Relaxed structures: Fm-3m NaF(100) on P21/c LaVO4(010)

9 cells of NaF(100) on 2 of LaVO4(010), with [01-3] along [101]; the film is strained by +1.8% and −3.9% in the plane and +0.6% along its normal. The learned potential PET-MAD placed the film on the substrate, for up to three pairs of terminations. DFT then relaxed up to 6 Å on each side of the interface, with the rest of the substrate held and the rest of the film rigid, and the same atoms of each slab alone.

The interface (72 F, 20 La, 72 Na, 80 O and 20 V atoms), relaxed in r2SCAN+rVV10:
264
Lattice="-1.8126 6.7786 0 -13.4141 0 0 0 0 50.4" pbc="T T F"
O -8.96 5.15 7.231
O -2.253 5.15 7.231
O -13.193 6.565 7.795
O -6.486 6.565 7.795
V -14.326 5.399 8.254
V -7.619 5.399 8.254
La -11.027 5.332 8.368
La -4.32 5.332 8.368
O -10.961 2.802 8.46
O -4.254 2.802 8.46
O -13.271 4.057 8.523
O -6.564 4.057 8.523
O -8.752 0.905 8.864
O -2.045 0.905 8.864
V -9.87 2.06 9.517
V -3.163 2.06 9.517
La -13.198 1.865 9.618
La -6.491 1.865 9.618
O -8.352 6.028 9.692
O -1.645 6.028 9.692
O -8.78 3.218 10.088
O -2.073 3.218 10.088
O -10.944 1.496 10.747
O -4.237 1.496 10.747
O -10.985 5.22 10.759
O -4.278 5.22 10.759
O -13.129 3.504 11.48
O -6.421 3.504 11.48
O -13.587 0.804 11.885
O -6.88 0.804 11.885
La -8.723 4.907 11.867
La -2.016 4.907 11.867
V -12.113 4.756 11.975
V -5.406 4.756 11.975
O -13.226 5.952 12.416
O -6.519 5.952 12.416
O -8.937 2.595 12.778
O -2.23 2.595 12.778
V -7.841 1.352 13.185
V -1.134 1.352 13.185
La -11.159 1.513 13.247
La -4.452 1.513 13.247
O -11.15 4.159 13.255
O -4.442 4.159 13.255
O -8.919 0.11 13.611
O -2.212 0.11 13.611
O -13.388 1.734 14.402
O -6.681 1.734 14.402
O -8.546 5.045 14.365
O -1.839 5.045 14.365
O -13.014 6.669 15.155
O -6.307 6.669 15.155
O -10.784 2.619 15.511
O -4.077 2.619 15.511
La -10.775 5.266 15.52
La -4.068 5.266 15.52
V -14.092 5.427 15.582
V -7.385 5.427 15.582
O -12.997 4.183 15.989
O -6.29 4.183 15.989
O -8.737 0.794 16.407
O -2.03 0.794 16.407
V -9.832 2.037 16.814
V -3.126 2.037 16.814
La -13.222 1.877 16.876
La -6.515 1.877 16.876
O -8.337 6.009 16.884
O -1.63 6.009 16.884
O -8.755 3.279 17.24
O -2.048 3.279 17.24
O -10.993 1.656 18.03
O -4.286 1.656 18.03
O -10.941 5.123 17.994
O -4.234 5.123 17.994
O -13.179 3.499 18.784
O -6.472 3.499 18.784
O -13.597 0.77 19.14
O -6.89 0.77 19.14
La -8.711 4.902 19.149
La -2.004 4.902 19.149
V -12.101 4.741 19.21
V -5.394 4.741 19.21
O -13.193 5.986 19.581
O -6.489 5.981 19.585
O -8.985 2.559 19.965
O -2.252 2.557 19.997
V -1.146 1.346 20.445
V -7.859 1.372 20.417
La -11.211 1.493 20.503
La -4.475 1.511 20.489
O -11.149 4.205 20.52
O -4.443 4.179 20.514
O -8.851 0.099 20.922
O -2.171 0.07 20.889
O -6.731 1.844 21.626
O -13.468 1.745 21.704
O -8.473 4.91 21.692
O -1.756 4.888 21.654
O -12.979 6.56 22.331
O -6.313 6.622 22.313
O -10.728 2.641 22.591
O -3.981 2.645 22.634
La -4.012 5.215 22.724
La -10.714 5.222 22.754
V -14.075 5.401 22.891
V -7.386 5.47 22.917
O -12.997 4.221 23.547
O -6.265 4.301 23.561
O -8.95 0.702 23.845
O -2.308 0.596 23.879
V -10.065 2.008 24.03
O -1.734 6.064 24.032
O -8.432 6.197 24.026
V -3.379 1.935 24.072
La -6.846 1.977 24.083
La -13.572 1.867 24.322
O -9.053 3.26 24.572
O -2.319 3.086 24.717
O -11.362 1.613 25.041
O -4.746 1.674 25.048
Na -14.627 5.288 26.302
F -0.605 0.648 26.504
F -7.078 1.915 26.526
F -13.333 3.269 26.476
Na -5.639 0.017 26.887
Na -8.315 3.868 26.895
Na -9.017 0.73 27.042
Na -11.399 4.464 27.046
F -6.263 4.88 27.021
Na -4.35 6.128 27.043
Na -1.951 2.451 27.133
Na -4.946 3.039 27.054
F -9.511 5.733 27.075
F -12.72 6.257 27.131
Na -11.964 1.446 27.199
F -3.09 4.346 27.176
F -10.122 2.655 27.316
F -3.697 1.16 27.351
F -5.752 0.058 29.328
Na -6.291 4.955 29.315
Na -9.47 5.66 29.334
Na -0.607 0.377 29.42
F -8.908 0.767 29.377
F -12.135 1.55 29.4
Na -6.992 1.915 29.376
F -1.806 2.297 29.386
F -5.063 3.048 29.367
Na -13.354 3.466 29.436
F -8.192 3.791 29.357
Na -3.106 4.198 29.401
F -11.424 4.524 29.387
F -4.341 6.074 29.407
Na -12.669 6.402 29.384
Na -3.795 1.166 29.481
Na -10.133 2.669 29.469
F -14.595 5.309 29.453
Na -5.738 0.03 31.669
F -0.619 0.412 31.705
Na -8.905 0.773 31.685
F -3.8 1.169 31.715
Na -12.095 1.536 31.702
F -6.98 1.913 31.68
Na -1.857 2.296 31.701
F -10.154 2.665 31.712
Na -5.057 3.057 31.682
F -13.337 3.423 31.708
Na -8.215 3.803 31.677
F -3.115 4.168 31.698
Na -11.405 4.555 31.694
F -6.294 4.94 31.672
Na -14.594 5.307 31.711
F -9.473 5.673 31.674
Na -4.362 6.053 31.699
F -12.655 6.437 31.692
F -5.73 0.033 33.991
Na -0.614 0.409 33.991
F -8.912 0.786 33.991
Na -3.796 1.163 33.991
F -12.094 1.539 33.991
Na -6.978 1.916 33.991
F -1.862 2.292 33.991
Na -10.161 2.669 33.991
F -5.045 3.045 33.991
Na -13.343 3.422 33.991
F -8.227 3.799 33.991
Na -3.111 4.175 33.991
F -11.409 4.552 33.991
Na -6.293 4.928 33.991
F -14.591 5.305 33.991
Na -9.476 5.682 33.991
F -4.36 6.058 33.991
Na -12.658 6.435 33.991
Na -5.73 0.033 36.277
F -0.614 0.409 36.277
Na -8.912 0.786 36.277
F -3.796 1.163 36.277
Na -12.094 1.539 36.277
F -6.978 1.916 36.277
Na -1.862 2.292 36.277
F -10.161 2.669 36.277
Na -5.045 3.045 36.277
F -13.343 3.422 36.277
Na -8.227 3.799 36.277
F -3.111 4.175 36.277
Na -11.409 4.552 36.277
F -6.293 4.928 36.277
Na -14.591 5.305 36.277
F -9.476 5.682 36.277
Na -4.36 6.058 36.277
F -12.658 6.435 36.277
F -5.73 0.033 38.563
Na -0.614 0.409 38.563
F -8.912 0.786 38.563
Na -3.796 1.163 38.563
F -12.094 1.539 38.563
Na -6.978 1.916 38.563
F -1.862 2.292 38.563
Na -10.161 2.669 38.563
F -5.045 3.045 38.563
Na -13.343 3.422 38.563
F -8.227 3.799 38.563
Na -3.111 4.175 38.563
F -11.409 4.552 38.563
Na -6.293 4.928 38.563
F -14.591 5.305 38.563
Na -9.476 5.682 38.563
F -4.36 6.058 38.563
Na -12.658 6.435 38.563
Na -5.724 0.036 40.864
F -0.607 0.413 40.857
Na -8.907 0.79 40.864
F -3.789 1.167 40.857
Na -12.089 1.543 40.864
F -6.972 1.92 40.857
Na -1.857 2.296 40.864
F -10.154 2.673 40.857
Na -5.039 3.049 40.864
F -13.336 3.426 40.857
Na -8.222 3.802 40.864
F -3.104 4.179 40.857
Na -11.404 4.556 40.864
F -6.287 4.933 40.857
Na -14.586 5.309 40.864
F -9.469 5.686 40.857
Na -4.354 6.062 40.864
F -12.651 6.439 40.857
Na -0.613 0.407 43.145
Na -3.796 1.16 43.145
Na -6.978 1.913 43.145
Na -10.16 2.667 43.145
Na -13.343 3.42 43.145
Na -3.111 4.173 43.145
Na -6.293 4.926 43.145
Na -9.475 5.679 43.145
Na -12.658 6.432 43.145
F -5.728 0.031 43.182
F -8.91 0.784 43.182
F -12.093 1.537 43.182
F -1.861 2.29 43.182
F -5.043 3.043 43.182
F -8.226 3.796 43.182
F -11.408 4.55 43.182
F -14.59 5.303 43.182
F -4.358 6.056 43.182

The strained slab of Fm-3m NaF(100) alone (72 F and 72 Na atoms), relaxed in r2SCAN+rVV10:
144
Lattice="-1.8126 6.7786 0 -13.4141 0 0 0 0 30.24" pbc="T T F"
Na -5.733 0.03 7.099
F -0.616 0.406 7.082
Na -8.915 0.782 7.1
F -3.799 1.159 7.082
Na -12.097 1.536 7.1
F -6.981 1.912 7.085
Na -1.865 2.289 7.099
F -10.163 2.665 7.083
Na -5.048 3.042 7.1
F -13.346 3.419 7.081
Na -8.23 3.795 7.101
F -3.114 4.171 7.082
Na -11.412 4.548 7.098
F -6.296 4.925 7.084
Na -14.595 5.302 7.097
F -9.478 5.678 7.082
Na -4.362 6.055 7.098
F -12.661 6.432 7.082
F -5.733 0.03 9.391
Na -0.617 0.407 9.387
F -8.915 0.783 9.391
Na -3.8 1.159 9.386
F -12.098 1.537 9.391
Na -6.982 1.913 9.391
F -1.865 2.29 9.39
Na -10.164 2.666 9.388
F -5.047 3.043 9.391
Na -13.347 3.42 9.386
F -8.23 3.796 9.392
Na -3.115 4.173 9.387
F -11.413 4.55 9.39
Na -6.296 4.927 9.386
F -14.595 5.303 9.39
Na -9.479 5.679 9.387
F -4.363 6.056 9.391
Na -12.662 6.434 9.387
Na -5.733 0.029 11.688
F -0.617 0.407 11.688
Na -8.915 0.783 11.688
F -3.799 1.16 11.687
Na -12.099 1.537 11.688
F -6.981 1.913 11.688
Na -1.867 2.29 11.688
F -10.164 2.667 11.688
Na -5.048 3.042 11.687
F -13.347 3.42 11.687
Na -8.231 3.796 11.689
F -3.114 4.173 11.688
Na -11.413 4.549 11.687
F -6.296 4.925 11.687
Na -14.595 5.303 11.688
F -9.479 5.679 11.688
Na -4.363 6.055 11.689
F -12.662 6.433 11.688
F -5.732 0.031 13.984
Na -0.617 0.408 13.984
F -8.915 0.785 13.984
Na -3.799 1.161 13.984
F -12.097 1.538 13.984
Na -6.981 1.914 13.984
F -1.865 2.291 13.984
Na -10.164 2.668 13.984
F -5.048 3.044 13.984
Na -13.346 3.421 13.984
F -8.23 3.797 13.984
Na -3.114 4.174 13.984
F -11.412 4.551 13.984
Na -6.296 4.927 13.984
F -14.595 5.304 13.984
Na -9.479 5.68 13.984
F -4.363 6.057 13.984
Na -12.661 6.433 13.984
Na -5.732 0.031 16.27
F -0.617 0.408 16.27
Na -8.915 0.785 16.27
F -3.799 1.161 16.27
Na -12.097 1.538 16.27
F -6.981 1.914 16.27
Na -1.865 2.291 16.27
F -10.164 2.668 16.27
Na -5.048 3.044 16.27
F -13.346 3.421 16.27
Na -8.23 3.797 16.27
F -3.114 4.174 16.27
Na -11.412 4.551 16.27
F -6.296 4.927 16.27
Na -14.595 5.304 16.27
F -9.479 5.68 16.27
Na -4.363 6.057 16.27
F -12.661 6.433 16.27
F -5.732 0.031 18.556
Na -0.617 0.408 18.556
F -8.915 0.785 18.556
Na -3.799 1.161 18.556
F -12.097 1.538 18.556
Na -6.981 1.914 18.556
F -1.865 2.291 18.556
Na -10.164 2.668 18.556
F -5.048 3.044 18.556
Na -13.346 3.421 18.556
F -8.23 3.797 18.556
Na -3.114 4.174 18.556
F -11.412 4.551 18.556
Na -6.296 4.927 18.556
F -14.595 5.304 18.556
Na -9.479 5.68 18.556
F -4.363 6.057 18.556
Na -12.661 6.433 18.556
F -0.61 0.412 20.85
F -3.792 1.165 20.85
F -6.975 1.919 20.85
F -10.157 2.672 20.85
F -13.339 3.425 20.85
F -3.108 4.178 20.85
F -6.29 4.931 20.85
F -9.472 5.684 20.85
F -12.654 6.438 20.85
Na -5.727 0.035 20.857
Na -8.909 0.788 20.857
Na -12.092 1.542 20.857
Na -1.86 2.295 20.857
Na -5.042 3.048 20.857
Na -8.225 3.801 20.857
Na -11.407 4.554 20.857
Na -14.589 5.307 20.857
Na -4.357 6.061 20.857
Na -0.616 0.406 23.138
Na -3.799 1.159 23.138
Na -6.981 1.912 23.138
Na -10.163 2.665 23.138
Na -13.345 3.418 23.138
Na -3.114 4.172 23.138
Na -6.296 4.925 23.138
Na -9.478 5.678 23.138
Na -12.661 6.431 23.138
F -5.731 0.029 23.175
F -8.913 0.783 23.175
F -12.096 1.536 23.175
F -1.864 2.289 23.175
F -5.046 3.042 23.175
F -8.229 3.795 23.175
F -11.411 4.548 23.175
F -14.593 5.302 23.175
F -4.361 6.055 23.175
